Relaxed structures from a DFT study of Hf(OiPr)4 adsorbed on amorphous SiO2 with 4.1 OH per nm²

They can include metastable forms and reference structures, such as a clean host or a free molecule. Learned potentials proposed many of the starting structures, and made any amorphous part.

A slab (C12H52HfO124Si58), relaxed in r2SCAN+rVV10 with the first 68 atoms held:
247
Lattice="16.9037 0 0 -0.0083 17.1644 0 0 0 35" pbc="T T F"
H 10.616 1.342 5
H 2.16 9.924 5
H 2.668 0.668 5.221
H 15.612 7.37 5.189
H 7.798 8.538 5.236
H 11.116 9.251 5.221
H 7.156 15.953 5.189
H 16.245 17.12 5.236
O 8.445 7.943 5.618
O 16.893 16.526 5.618
O 2.127 1.013 5.933
O 10.575 9.595 5.933
O 16.772 5.327 6.092
O 8.316 13.909 6.092
H 2.018 3.974 6.212
H 10.465 12.556 6.212
Si 10.798 1.415 6.449
Si 15.903 6.655 6.436
Si 2.342 9.997 6.449
Si 7.447 15.237 6.436
O 12.301 2.023 6.744
Si 9.534 8.569 6.654
O 3.845 10.605 6.744
Si 1.078 17.151 6.654
H 5.013 0.811 6.884
H 13.46 9.393 6.884
Si 1.007 4.649 7.027
Si 9.455 13.231 7.027
O 9.667 2.399 7.086
O 14.518 6.223 7.147
O 2.218 8.501 7.092
O 1.211 10.981 7.086
O 6.062 14.805 7.147
O 10.665 17.083 7.092
O 10.306 7.273 7.21
O 1.85 15.855 7.21
O 16.693 7.598 7.481
O 8.237 16.18 7.481
O 14.925 2.126 7.704
O 6.469 10.708 7.704
O 0.374 0.865 7.784
O 1.732 5.891 7.81
O 8.822 9.447 7.784
O 10.179 14.474 7.81
O 10.386 4.781 7.875
O 1.93 13.363 7.875
Si 13.327 1.973 8
O 0.263 3.551 7.951
Si 1.32 7.47 7.968
Si 4.871 10.555 8
O 8.71 12.133 7.951
Si 9.767 16.052 7.968
Si 16.445 2.143 8.301
Si 9.608 3.451 8.312
Si 10.825 6.255 8.346
Si 7.989 10.725 8.301
Si 1.152 12.034 8.312
Si 2.369 14.837 8.346
O 13.062 0.506 8.647
O 4.606 9.089 8.647
O 8.096 3.811 8.835
O 16.543 12.393 8.835
O 12.956 3.131 9.101
O 4.5 11.713 9.101
O 10.351 2.717 9.562
O 1.894 11.3 9.562
O 10.039 6.651 9.685
O 1.583 15.233 9.685
Si 5.178 0.863 8.33
Si 13.62 9.445 8.326
O 6.317 1.983 8.453
O 14.747 10.574 8.462
O 12.415 6.216 8.661
Si 14.005 6.526 8.668
O 3.959 14.796 8.659
Si 5.549 15.104 8.668
O 14.195 8.089 8.989
O 5.738 16.667 8.99
O 12.253 9.794 9.127
O 3.833 1.235 9.159
O 1.255 7.869 9.537
O 9.701 16.452 9.537
Si 7.003 2.891 9.566
Si 15.443 11.484 9.569
O 14.897 5.771 9.807
O 6.445 14.343 9.798
O 16.493 1.979 9.903
O 8.046 10.558 9.903
Si 13.199 0.096 10.216
Si 4.744 8.681 10.215
O 5.816 3.753 10.267
O 14.266 12.359 10.264
O 2.111 2.531 10.546
O 6.162 7.992 10.499
O 14.607 16.574 10.51
O 7.907 1.986 10.575
Si 11.724 9.972 10.649
O 16.351 10.572 10.572
O 10.569 11.106 10.553
Si 3.265 1.398 10.669
Si 13.171 3.003 10.705
O 3.531 7.757 10.716
Si 4.719 11.586 10.704
O 11.977 16.337 10.711
O 0.154 4.377 10.775
O 8.609 12.953 10.775
Si 9.467 2.355 10.911
Si 0.564 2.8 10.912
Si 1.005 10.946 10.909
Si 9.022 11.378 10.914
O 14.65 3.515 11.039
Si 15.52 4.872 11.009
Si 1.96 8.1 10.966
O 6.202 12.088 11.037
Si 7.07 13.449 11.003
Si 10.407 16.67 10.97
O 13.115 1.447 11.104
Si 10.059 7.346 11.141
O 4.662 10.029 11.104
Si 1.596 15.927 11.144
O 11.182 8.534 11.217
O 2.714 17.122 11.217
O 8.628 8.031 11.384
O 0.164 16.608 11.381
O 10.188 1.04 11.493
O 1.733 9.631 11.488
O 12.931 10.56 11.592
O 4.437 2.005 11.651
Si 5.185 3.456 11.735
O 12.178 3.772 11.725
Si 13.642 12.029 11.733
O 3.729 12.357 11.723
Si 7.092 7.872 11.812
O 0.924 12.252 11.848
Si 15.535 16.447 11.826
O 9.378 3.664 11.851
O 1.429 7.173 12.173
O 9.877 15.735 12.167
O 4.139 4.549 12.339
O 10.217 6.184 12.265
O 1.76 14.767 12.268
O 0.379 2.236 12.406
O 6.784 6.39 12.379
O 8.834 10.806 12.408
O 12.577 13.072 12.369
O 15.225 14.968 12.394
O 15.414 5.448 12.518
O 6.955 14.035 12.503
O 6.488 3.64 12.703
O 14.958 12.216 12.682
O 15.267 0.504 12.887
O 6.803 9.091 12.873
Si 9.684 4.807 12.954
Si 1.225 13.392 12.959
Si 12.21 3.675 13.378
Si 6.84 5.099 13.364
Si 3.757 12.26 13.375
Si 15.281 13.669 13.373
H 13.019 1.591 13.459
Si 16.18 1.744 13.472
H 4.567 10.172 13.453
Si 7.715 10.329 13.462
H 11.691 9.797 13.594
Si 1.926 7.249 13.732
O 11.933 15.24 13.741
Si 10.388 15.767 13.729
O 15.265 3.026 13.816
Si 4.101 5.236 13.831
O 3.47 6.708 13.764
O 6.849 11.63 13.83
O 12.32 2.124 13.858
O 10.814 4.241 13.941
Si 14.946 4.635 13.873
O 13.333 4.666 13.946
O 8.365 5.044 13.88
O 3.867 10.704 13.851
O 2.36 12.817 13.937
O 4.887 13.236 13.948
Si 6.499 13.239 13.87
O 16.81 13.619 13.882
Si 12.528 13.747 13.878
H 14.043 9.201 14.036
H 10.855 0.786 14.146
H 2.413 9.431 14.136
H 12.155 7.426 14.258
O 10.264 0.059 14.387
O 5.624 5.322 14.423
O 1.807 8.711 14.371
O 14.071 13.858 14.437
O 1.037 6.224 14.632
C 11.992 9.555 14.619
H 13.742 10.833 14.643
O 9.51 14.718 14.61
O 0.129 1.241 14.754
O 3.12 4.387 14.822
H 10.544 7.937 14.759
O 8.489 9.746 14.77
C 13.485 9.78 14.774
H 3.174 3.43 14.871
H 1.54 5.447 14.925
C 11.613 8.113 14.911
O 11.553 12.941 14.864
H 10.044 13.954 14.912
H 16.363 5.829 15.069
H 11.526 11.953 15.08
H 7.95 14.386 15.055
O 15.522 5.344 15.18
O 7.061 13.983 15.16
H 8.129 8.978 15.289
H 16.573 0.837 15.491
O 11.285 10.45 15.483
H 13.809 9.477 15.772
H 11.87 7.853 15.944
H 9.227 5.85 16.472
H 6.744 6.534 16.56
H 6.332 11.631 16.648
O 8.615 8.426 16.792
Hf 9.812 10.031 16.78
O 8.917 11.679 17.152
C 9.33 6.238 17.488
H 7.868 13.384 17.483
H 10.356 6.582 17.628
C 6.908 6.939 17.561
C 8.352 7.376 17.718
H 6.232 7.783 17.707
C 6.584 11.688 17.708
C 7.926 12.371 17.895
H 6.62 10.672 18.114
H 9.145 5.42 18.188
H 12.941 8.085 18.249
H 5.792 12.237 18.221
H 6.655 6.164 18.287
H 13.413 9.794 18.271
O 10.757 9.579 18.373
H 8.501 7.773 18.732
C 13.017 8.975 18.876
C 11.656 9.357 19.434
C 8.341 12.439 19.354
H 9.325 12.899 19.451
H 13.723 8.767 19.682
H 12.092 11.444 19.729
H 8.387 11.433 19.78
H 7.624 13.027 19.931
H 11.265 8.519 20.027
C 11.725 10.595 20.311
H 10.738 10.846 20.7
H 12.4 10.434 21.153

A slab (C12H52HfO124Si58), relaxed in r2SCAN+rVV10 with the first 68 atoms held:
247
Lattice="16.9037 0 0 -0.0083 17.1644 0 0 0 35" pbc="T T F"
H 10.616 1.342 5
H 2.16 9.924 5
H 2.668 0.668 5.221
H 15.612 7.37 5.189
H 7.798 8.538 5.236
H 11.116 9.251 5.221
H 7.156 15.953 5.189
H 16.245 17.12 5.236
O 8.445 7.943 5.618
O 16.893 16.526 5.618
O 2.127 1.013 5.933
O 10.575 9.595 5.933
O 16.772 5.327 6.092
O 8.316 13.909 6.092
H 2.018 3.974 6.212
H 10.465 12.556 6.212
Si 10.798 1.415 6.449
Si 15.903 6.655 6.436
Si 2.342 9.997 6.449
Si 7.447 15.237 6.436
O 12.301 2.023 6.744
Si 9.534 8.569 6.654
O 3.845 10.605 6.744
Si 1.078 17.151 6.654
H 5.013 0.811 6.884
H 13.46 9.393 6.884
Si 1.007 4.649 7.027
Si 9.455 13.231 7.027
O 9.667 2.399 7.086
O 14.518 6.223 7.147
O 2.218 8.501 7.092
O 1.211 10.981 7.086
O 6.062 14.805 7.147
O 10.665 17.083 7.092
O 10.306 7.273 7.21
O 1.85 15.855 7.21
O 16.693 7.598 7.481
O 8.237 16.18 7.481
O 14.925 2.126 7.704
O 6.469 10.708 7.704
O 0.374 0.865 7.784
O 1.732 5.891 7.81
O 8.822 9.447 7.784
O 10.179 14.474 7.81
O 10.386 4.781 7.875
O 1.93 13.363 7.875
Si 13.327 1.973 8
O 0.263 3.551 7.951
Si 1.32 7.47 7.968
Si 4.871 10.555 8
O 8.71 12.133 7.951
Si 9.767 16.052 7.968
Si 16.445 2.143 8.301
Si 9.608 3.451 8.312
Si 10.825 6.255 8.346
Si 7.989 10.725 8.301
Si 1.152 12.034 8.312
Si 2.369 14.837 8.346
O 13.062 0.506 8.647
O 4.606 9.089 8.647
O 8.096 3.811 8.835
O 16.543 12.393 8.835
O 12.956 3.131 9.101
O 4.5 11.713 9.101
O 10.351 2.717 9.562
O 1.894 11.3 9.562
O 10.039 6.651 9.685
O 1.583 15.233 9.685
Si 5.177 0.864 8.33
Si 13.62 9.446 8.327
O 6.313 1.987 8.455
O 14.747 10.574 8.465
O 12.415 6.216 8.661
Si 14.005 6.525 8.669
O 3.959 14.797 8.658
Si 5.549 15.105 8.669
O 14.197 8.089 8.988
O 5.739 16.669 8.988
O 12.256 9.796 9.134
O 3.831 1.234 9.159
O 1.256 7.87 9.537
O 9.699 16.457 9.535
Si 7.002 2.893 9.568
Si 15.446 11.483 9.571
O 14.897 5.771 9.808
O 6.437 14.349 9.809
O 16.492 1.979 9.903
O 8.037 10.56 9.901
Si 13.198 0.095 10.216
Si 4.745 8.682 10.215
O 5.818 3.756 10.271
O 14.273 12.362 10.268
O 2.11 2.53 10.549
O 6.162 7.994 10.501
O 10.562 11.112 10.533
O 14.603 16.567 10.509
O 7.907 1.987 10.575
O 16.353 10.571 10.574
Si 3.264 1.397 10.67
Si 13.172 3.001 10.704
O 3.532 7.758 10.716
Si 11.715 9.98 10.652
Si 4.719 11.587 10.705
O 11.973 16.339 10.711
O 0.153 4.376 10.779
O 8.605 12.961 10.761
Si 9.466 2.359 10.91
Si 0.562 2.798 10.914
Si 1.007 10.945 10.91
Si 9.017 11.387 10.902
O 14.65 3.513 11.038
Si 15.519 4.872 11.01
Si 1.961 8.1 10.966
O 6.199 12.092 11.045
Si 7.069 13.452 11.009
Si 10.404 16.676 10.968
O 13.117 1.445 11.104
Si 10.062 7.348 11.14
O 4.664 10.03 11.104
Si 1.594 15.928 11.143
O 11.178 8.541 11.219
O 2.714 17.122 11.219
O 8.629 8.029 11.378
O 0.163 16.613 11.374
O 10.189 1.046 11.493
O 1.734 9.63 11.489
O 12.908 10.581 11.601
O 4.436 2.005 11.652
Si 5.185 3.456 11.738
O 12.179 3.769 11.725
Si 13.634 12.045 11.731
O 3.726 12.356 11.724
O 9.375 3.674 11.842
Si 7.095 7.868 11.811
Si 15.536 16.442 11.822
O 0.924 12.249 11.852
O 1.429 7.171 12.171
O 9.868 15.745 12.166
O 4.14 4.55 12.343
O 10.224 6.19 12.271
O 12.584 13.117 12.344
O 1.751 14.769 12.27
O 0.376 2.231 12.406
O 6.787 6.381 12.369
O 8.828 10.819 12.392
O 15.24 14.957 12.383
O 15.408 5.445 12.52
O 6.971 14.02 12.519
O 6.486 3.636 12.709
O 14.939 12.209 12.702
O 15.266 0.496 12.886
O 6.823 9.078 12.886
Si 9.686 4.811 12.951
Si 1.223 13.391 12.961
Si 12.208 3.668 13.377
Si 6.841 5.097 13.363
Si 3.758 12.257 13.376
Si 15.279 13.667 13.375
H 13.013 1.581 13.455
Si 16.176 1.738 13.472
H 4.578 10.174 13.488
Si 7.74 10.318 13.466
Si 1.924 7.246 13.731
O 11.93 15.277 13.733
Si 10.378 15.787 13.727
O 15.26 3.02 13.814
Si 4.105 5.24 13.834
O 3.47 6.71 13.764
O 12.317 2.116 13.855
O 10.809 4.229 13.936
Si 14.941 4.629 13.875
O 8.366 5.042 13.877
O 3.856 10.7 13.852
O 6.867 11.61 13.856
O 2.364 12.824 13.937
O 4.9 13.218 13.949
Si 6.513 13.216 13.882
O 16.808 13.609 13.887
Si 12.528 13.784 13.856
O 13.328 4.658 13.953
H 13.087 10.349 13.981
H 10.838 0.803 14.147
H 12.006 8.122 14.112
H 2.405 9.427 14.134
O 10.242 0.078 14.385
O 5.629 5.33 14.423
O 1.799 8.708 14.371
O 14.066 13.887 14.429
H 13.731 8.017 14.492
O 1.036 6.218 14.629
O 9.512 14.729 14.61
O 0.124 1.236 14.754
O 3.127 4.391 14.828
C 12.774 8.419 14.831
O 8.541 9.754 14.761
O 11.549 12.964 14.829
H 3.181 3.434 14.876
H 1.543 5.443 14.924
H 10.054 13.956 14.876
C 12.838 9.929 14.962
H 11.562 11.963 15.002
H 16.366 5.816 15.067
H 8.455 8.818 15.08
H 7.95 14.38 15.072
O 15.522 5.337 15.18
O 7.074 13.952 15.18
O 11.544 10.452 15.308
H 16.567 0.841 15.495
H 14.872 10.07 15.661
H 12.55 7.958 15.799
C 13.874 10.384 15.973
H 10.943 5.943 16.055
H 13.87 11.472 16.069
H 8.483 6.14 16.276
O 9.284 8.01 16.299
Hf 10.165 9.783 16.598
C 9.133 6.737 16.926
C 10.479 6.046 17.037
H 13.662 9.947 16.951
H 7.357 12.213 17.097
O 9.168 11.293 17.193
H 9.151 13.919 17.28
H 10.364 5.047 17.462
H 11.146 6.625 17.68
C 8.169 12.075 17.82
O 11.258 9.33 18.097
H 7.491 7.408 18.157
C 8.747 13.434 18.169
C 8.456 6.912 18.274
H 7.975 14.081 18.588
H 12.476 11.583 18.745
H 8.29 5.945 18.753
H 7.234 10.368 18.758
H 9.084 7.519 18.931
H 9.552 13.326 18.901
C 7.643 11.339 19.041
H 13.007 9.176 19.116
C 11.987 9.549 19.285
H 6.856 11.915 19.53
C 12.044 11.037 19.586
H 8.451 11.179 19.759
H 11.036 11.419 19.759
H 11.324 7.696 20.176
C 11.361 8.758 20.421
H 12.648 11.231 20.475
H 10.343 9.109 20.603
H 11.938 8.881 21.339

A slab (C12H52HfO124Si58), relaxed in r2SCAN+rVV10 with the first 68 atoms held:
247
Lattice="16.9037 0 0 -0.0083 17.1644 0 0 0 35" pbc="T T F"
H 10.616 1.342 5
H 2.16 9.924 5
H 2.668 0.668 5.221
H 15.612 7.37 5.189
H 7.798 8.538 5.236
H 11.116 9.251 5.221
H 7.156 15.953 5.189
H 16.245 17.12 5.236
O 8.445 7.943 5.618
O 16.893 16.526 5.618
O 2.127 1.013 5.933
O 10.575 9.595 5.933
O 16.772 5.327 6.092
O 8.316 13.909 6.092
H 2.018 3.974 6.212
H 10.465 12.556 6.212
Si 10.798 1.415 6.449
Si 15.903 6.655 6.436
Si 2.342 9.997 6.449
Si 7.447 15.237 6.436
O 12.301 2.023 6.744
Si 9.534 8.569 6.654
O 3.845 10.605 6.744
Si 1.078 17.151 6.654
H 5.013 0.811 6.884
H 13.46 9.393 6.884
Si 1.007 4.649 7.027
Si 9.455 13.231 7.027
O 9.667 2.399 7.086
O 14.518 6.223 7.147
O 2.218 8.501 7.092
O 1.211 10.981 7.086
O 6.062 14.805 7.147
O 10.665 17.083 7.092
O 10.306 7.273 7.21
O 1.85 15.855 7.21
O 16.693 7.598 7.481
O 8.237 16.18 7.481
O 14.925 2.126 7.704
O 6.469 10.708 7.704
O 0.374 0.865 7.784
O 1.732 5.891 7.81
O 8.822 9.447 7.784
O 10.179 14.474 7.81
O 10.386 4.781 7.875
O 1.93 13.363 7.875
Si 13.327 1.973 8
O 0.263 3.551 7.951
Si 1.32 7.47 7.968
Si 4.871 10.555 8
O 8.71 12.133 7.951
Si 9.767 16.052 7.968
Si 16.445 2.143 8.301
Si 9.608 3.451 8.312
Si 10.825 6.255 8.346
Si 7.989 10.725 8.301
Si 1.152 12.034 8.312
Si 2.369 14.837 8.346
O 13.062 0.506 8.647
O 4.606 9.089 8.647
O 8.096 3.811 8.835
O 16.543 12.393 8.835
O 12.956 3.131 9.101
O 4.5 11.713 9.101
O 10.351 2.717 9.562
O 1.894 11.3 9.562
O 10.039 6.651 9.685
O 1.583 15.233 9.685
Si 5.178 0.864 8.329
Si 13.613 9.447 8.326
O 6.316 1.984 8.453
O 14.736 10.579 8.467
O 12.415 6.214 8.66
Si 14.004 6.527 8.668
O 3.959 14.796 8.661
Si 5.551 15.105 8.667
O 14.191 8.092 8.989
O 5.737 16.669 8.99
O 12.242 9.794 9.124
O 3.833 1.236 9.158
O 1.254 7.87 9.537
O 9.704 16.451 9.537
Si 7.003 2.892 9.567
Si 15.442 11.487 9.569
O 14.898 5.775 9.807
O 6.457 14.348 9.791
O 16.493 1.979 9.903
O 8.04 10.556 9.903
Si 13.202 0.098 10.216
Si 4.748 8.681 10.216
O 5.817 3.753 10.269
O 14.27 12.37 10.266
O 2.111 2.533 10.544
O 6.162 7.988 10.502
O 14.61 16.575 10.509
O 7.908 1.984 10.573
Si 11.717 9.967 10.649
O 16.348 10.573 10.572
O 10.559 11.095 10.571
Si 3.266 1.4 10.668
Si 13.172 3.005 10.704
O 3.53 7.76 10.715
Si 4.717 11.585 10.705
O 11.981 16.338 10.714
O 0.155 4.378 10.775
O 8.607 12.942 10.795
Si 9.466 2.354 10.91
Si 0.565 2.801 10.91
Si 1.004 10.946 10.908
Si 9.007 11.361 10.935
O 14.651 3.516 11.038
Si 15.521 4.875 11.008
Si 1.962 8.102 10.965
O 6.195 12.099 11.031
Si 7.071 13.453 11.001
Si 10.411 16.672 10.969
O 13.118 1.448 11.104
Si 10.058 7.343 11.143
O 4.663 10.029 11.103
Si 1.599 15.926 11.144
O 11.188 8.527 11.22
O 2.713 17.125 11.217
O 8.63 8.028 11.379
O 0.164 16.6 11.388
O 10.189 1.039 11.493
O 1.73 9.632 11.489
O 12.936 10.559 11.579
O 4.435 2.007 11.652
Si 5.185 3.458 11.737
O 12.181 3.773 11.725
Si 13.645 12.028 11.729
O 3.726 12.352 11.727
Si 7.095 7.873 11.817
O 0.919 12.255 11.844
Si 15.534 16.448 11.828
O 9.38 3.658 11.854
O 1.428 7.176 12.173
O 9.887 15.736 12.17
O 4.137 4.552 12.338
O 10.216 6.177 12.263
O 1.769 14.766 12.268
O 0.381 2.234 12.404
O 6.791 6.382 12.372
O 8.815 10.785 12.424
O 12.577 13.064 12.378
O 15.213 14.971 12.399
O 15.413 5.45 12.517
O 6.944 14.057 12.495
O 6.484 3.639 12.708
O 14.958 12.216 12.683
O 15.267 0.506 12.887
O 6.811 9.084 12.876
Si 9.682 4.804 12.957
Si 1.228 13.391 12.954
Si 12.21 3.677 13.377
Si 6.84 5.101 13.367
Si 3.758 12.266 13.379
Si 15.285 13.669 13.371
H 13.023 1.594 13.453
Si 16.181 1.746 13.471
H 4.613 10.197 13.522
Si 7.697 10.325 13.503
Si 1.928 7.256 13.731
H 11.894 10.066 13.668
Si 10.395 15.771 13.728
O 15.267 3.028 13.815
Si 4.102 5.242 13.829
O 3.471 6.713 13.762
H 12.166 7.607 13.849
O 6.802 11.641 13.785
O 11.935 15.231 13.752
O 12.323 2.123 13.854
O 10.815 4.238 13.942
Si 14.947 4.637 13.873
O 13.334 4.665 13.949
O 8.364 5.032 13.881
H 14.215 9.225 13.881
O 3.88 10.717 13.872
O 2.353 12.809 13.938
Si 6.483 13.247 13.852
O 4.871 13.27 13.945
O 16.813 13.624 13.879
Si 12.542 13.745 13.88
H 10.861 0.793 14.139
H 2.426 9.434 14.134
O 10.28 0.061 14.392
O 5.624 5.326 14.423
O 1.812 8.72 14.367
O 14.08 13.851 14.445
O 1.039 6.235 14.636
H 10.644 8.146 14.585
C 12.222 9.617 14.611
O 9.512 14.727 14.613
C 11.732 8.185 14.667
C 13.731 9.713 14.728
O 0.13 1.242 14.753
O 3.118 4.393 14.819
H 14.061 10.753 14.757
H 3.161 3.434 14.851
H 1.542 5.455 14.923
O 8.357 9.778 14.86
O 11.573 12.93 14.881
H 10.034 13.952 14.898
H 7.945 14.389 15.034
H 16.369 5.83 15.064
H 11.658 11.969 15.135
O 15.527 5.344 15.178
O 7.073 13.955 15.154
H 16.57 0.866 15.502
H 12.03 7.713 15.607
H 14.067 9.222 15.645
H 8.44 10.398 15.623
O 11.62 10.406 15.648
H 8.543 7.17 16.114
H 10.034 6.212 16.201
H 6.388 11.386 16.397
C 9.139 6.508 16.748
H 8.557 5.609 16.957
O 8.952 11.193 17.055
Hf 10.623 10.208 17.326
H 8.035 13.001 17.304
C 6.592 11.434 17.467
H 13.183 12.825 17.465
H 14.049 11.284 17.566
O 10.253 8.386 17.741
C 7.974 11.996 17.733
H 6.5 10.43 17.888
H 5.833 12.073 17.923
C 9.502 7.223 18.038
C 13.704 12.144 18.143
H 7.628 8.257 18.238
H 14.576 12.66 18.546
H 10.142 6.572 18.647
O 11.665 11.011 18.712
C 8.273 7.612 18.841
H 7.701 6.728 19.129
C 8.298 12.049 19.214
C 12.771 11.703 19.259
H 9.302 12.439 19.381
H 11.742 13.586 19.442
H 8.237 11.046 19.65
H 8.56 8.149 19.747
H 7.587 12.689 19.739
H 13.301 11.002 19.918
C 12.267 12.873 20.084
H 13.099 13.391 20.564
H 11.58 12.529 20.858

A slab (C12H52HfO124Si58), relaxed in r2SCAN+rVV10 with the first 68 atoms held:
247
Lattice="16.9037 0 0 -0.0083 17.1644 0 0 0 35" pbc="T T F"
H 10.616 1.342 5
H 2.16 9.924 5
H 2.668 0.668 5.221
H 15.612 7.37 5.189
H 7.798 8.538 5.236
H 11.116 9.251 5.221
H 7.156 15.953 5.189
H 16.245 17.12 5.236
O 8.445 7.943 5.618
O 16.893 16.526 5.618
O 2.127 1.013 5.933
O 10.575 9.595 5.933
O 16.772 5.327 6.092
O 8.316 13.909 6.092
H 2.018 3.974 6.212
H 10.465 12.556 6.212
Si 10.798 1.415 6.449
Si 15.903 6.655 6.436
Si 2.342 9.997 6.449
Si 7.447 15.237 6.436
O 12.301 2.023 6.744
Si 9.534 8.569 6.654
O 3.845 10.605 6.744
Si 1.078 17.151 6.654
H 5.013 0.811 6.884
H 13.46 9.393 6.884
Si 1.007 4.649 7.027
Si 9.455 13.231 7.027
O 9.667 2.399 7.086
O 14.518 6.223 7.147
O 2.218 8.501 7.092
O 1.211 10.981 7.086
O 6.062 14.805 7.147
O 10.665 17.083 7.092
O 10.306 7.273 7.21
O 1.85 15.855 7.21
O 16.693 7.598 7.481
O 8.237 16.18 7.481
O 14.925 2.126 7.704
O 6.469 10.708 7.704
O 0.374 0.865 7.784
O 1.732 5.891 7.81
O 8.822 9.447 7.784
O 10.179 14.474 7.81
O 10.386 4.781 7.875
O 1.93 13.363 7.875
Si 13.327 1.973 8
O 0.263 3.551 7.951
Si 1.32 7.47 7.968
Si 4.871 10.555 8
O 8.71 12.133 7.951
Si 9.767 16.052 7.968
Si 16.445 2.143 8.301
Si 9.608 3.451 8.312
Si 10.825 6.255 8.346
Si 7.989 10.725 8.301
Si 1.152 12.034 8.312
Si 2.369 14.837 8.346
O 13.062 0.506 8.647
O 4.606 9.089 8.647
O 8.096 3.811 8.835
O 16.543 12.393 8.835
O 12.956 3.131 9.101
O 4.5 11.713 9.101
O 10.351 2.717 9.562
O 1.894 11.3 9.562
O 10.039 6.651 9.685
O 1.583 15.233 9.685
Si 5.178 0.863 8.329
Si 13.622 9.446 8.326
O 6.318 1.982 8.453
O 14.754 10.57 8.46
O 12.415 6.215 8.661
Si 14.005 6.525 8.668
O 3.959 14.796 8.659
Si 5.549 15.104 8.667
O 14.194 8.089 8.989
O 5.738 16.668 8.99
O 12.258 9.802 9.13
O 3.834 1.237 9.157
O 1.257 7.87 9.537
O 9.701 16.452 9.537
Si 7.003 2.891 9.566
Si 15.445 11.482 9.568
O 14.897 5.771 9.807
O 6.447 14.341 9.792
O 16.493 1.98 9.903
O 8.045 10.558 9.904
Si 13.199 0.096 10.216
Si 4.745 8.685 10.217
O 5.816 3.754 10.264
O 14.266 12.356 10.26
O 2.111 2.53 10.545
O 6.165 8.003 10.509
O 14.607 16.576 10.508
O 7.907 1.986 10.575
O 16.353 10.572 10.573
O 10.566 11.105 10.552
Si 3.266 1.399 10.668
Si 13.172 3.003 10.705
O 3.533 7.759 10.717
Si 11.724 9.976 10.65
Si 4.718 11.589 10.704
O 11.977 16.337 10.712
O 0.155 4.378 10.775
O 8.608 12.951 10.78
Si 9.467 2.354 10.91
Si 0.564 2.8 10.912
Si 1.006 10.946 10.909
Si 9.02 11.376 10.918
O 14.65 3.514 11.039
Si 15.52 4.872 11.009
Si 1.962 8.101 10.966
O 6.201 12.089 11.036
Si 7.07 13.45 10.999
Si 10.406 16.669 10.971
O 13.114 1.447 11.104
Si 10.06 7.347 11.14
O 4.659 10.033 11.106
Si 1.597 15.929 11.142
O 11.185 8.534 11.212
O 2.718 17.122 11.216
O 8.631 8.035 11.388
O 0.167 16.616 11.376
O 10.188 1.04 11.493
O 1.734 9.632 11.489
O 12.923 10.569 11.599
O 4.437 2.007 11.65
Si 5.184 3.458 11.732
O 12.18 3.773 11.725
Si 13.641 12.036 11.73
O 3.728 12.362 11.721
O 9.38 3.664 11.848
Si 7.096 7.88 11.822
O 0.925 12.252 11.848
Si 15.539 16.45 11.822
O 1.429 7.174 12.172
O 9.875 15.735 12.168
O 4.137 4.553 12.334
O 10.22 6.185 12.265
O 1.758 14.77 12.268
O 0.38 2.237 12.406
O 6.785 6.394 12.382
O 8.837 10.803 12.413
O 12.584 13.094 12.354
O 15.237 14.968 12.384
O 15.413 5.448 12.517
O 6.949 14.046 12.494
O 6.486 3.643 12.7
O 14.956 12.22 12.682
O 15.269 0.505 12.885
O 6.815 9.093 12.893
Si 9.685 4.807 12.951
Si 1.224 13.393 12.958
Si 12.21 3.675 13.377
Si 6.839 5.1 13.364
H 4.562 10.176 13.438
Si 3.756 12.265 13.374
Si 15.283 13.673 13.369
H 13.012 1.587 13.452
Si 16.18 1.744 13.472
Si 7.719 10.341 13.475
H 11.63 9.65 13.577
Si 1.925 7.251 13.732
O 11.933 15.255 13.74
Si 10.384 15.77 13.73
O 15.266 3.026 13.816
Si 4.099 5.237 13.827
O 3.469 6.709 13.763
O 3.87 10.709 13.848
O 6.848 11.645 13.824
O 12.319 2.123 13.856
O 10.814 4.241 13.939
Si 14.946 4.635 13.873
O 13.333 4.665 13.947
O 8.365 5.04 13.873
O 2.359 12.82 13.937
O 4.884 13.245 13.945
Si 6.495 13.253 13.863
O 16.811 13.619 13.883
Si 12.533 13.764 13.865
H 13.979 9.051 13.985
H 10.843 0.789 14.146
H 2.411 9.434 14.134
O 10.252 0.063 14.388
O 5.622 5.323 14.421
H 12.077 7.331 14.426
O 1.808 8.713 14.371
O 14.074 13.875 14.429
H 13.731 10.725 14.494
O 1.036 6.227 14.633
C 11.958 9.487 14.61
O 9.511 14.718 14.612
C 13.458 9.689 14.703
O 0.129 1.241 14.753
O 3.117 4.385 14.816
O 8.497 9.791 14.797
O 11.565 12.944 14.846
H 3.162 3.428 14.853
H 1.538 5.447 14.922
H 10.483 7.917 14.909
H 10.042 13.953 14.916
C 11.558 8.08 15.028
H 11.548 11.946 15.02
H 7.95 14.395 15.048
H 16.363 5.829 15.069
O 7.052 14.01 15.146
O 15.522 5.344 15.18
H 8.115 9.096 15.382
O 11.293 10.46 15.419
H 16.573 0.848 15.496
H 13.812 9.445 15.706
H 11.829 7.904 16.075
H 7.232 6.602 16.206
H 8.899 6.055 16.474
H 6.364 11.757 16.654
Hf 9.87 10.217 16.81
C 7.978 6.371 16.97
O 8.657 8.658 17.006
O 8.966 11.893 17.037
H 7.875 13.563 17.42
H 7.601 5.536 17.564
C 6.659 11.827 17.701
C 8.239 7.586 17.84
C 7.986 12.554 17.828
H 13.509 10.537 18.029
H 13.257 8.785 18.132
H 6.742 10.815 18.11
H 5.872 12.355 18.244
H 7.298 7.891 18.317
O 10.922 10.016 18.384
H 10.222 7.02 18.468
C 13.273 9.713 18.706
C 9.268 7.304 18.921
C 8.46 12.638 19.267
H 9.427 13.14 19.323
C 11.927 9.958 19.367
H 9.433 8.187 19.54
H 14.065 9.64 19.454
H 12.131 12.093 19.539
H 8.93 6.486 19.559
H 8.569 11.635 19.689
H 7.743 13.192 19.876
H 11.693 9.11 20.026
C 11.919 11.238 20.185
H 10.945 11.392 20.65
H 12.677 11.198 20.969
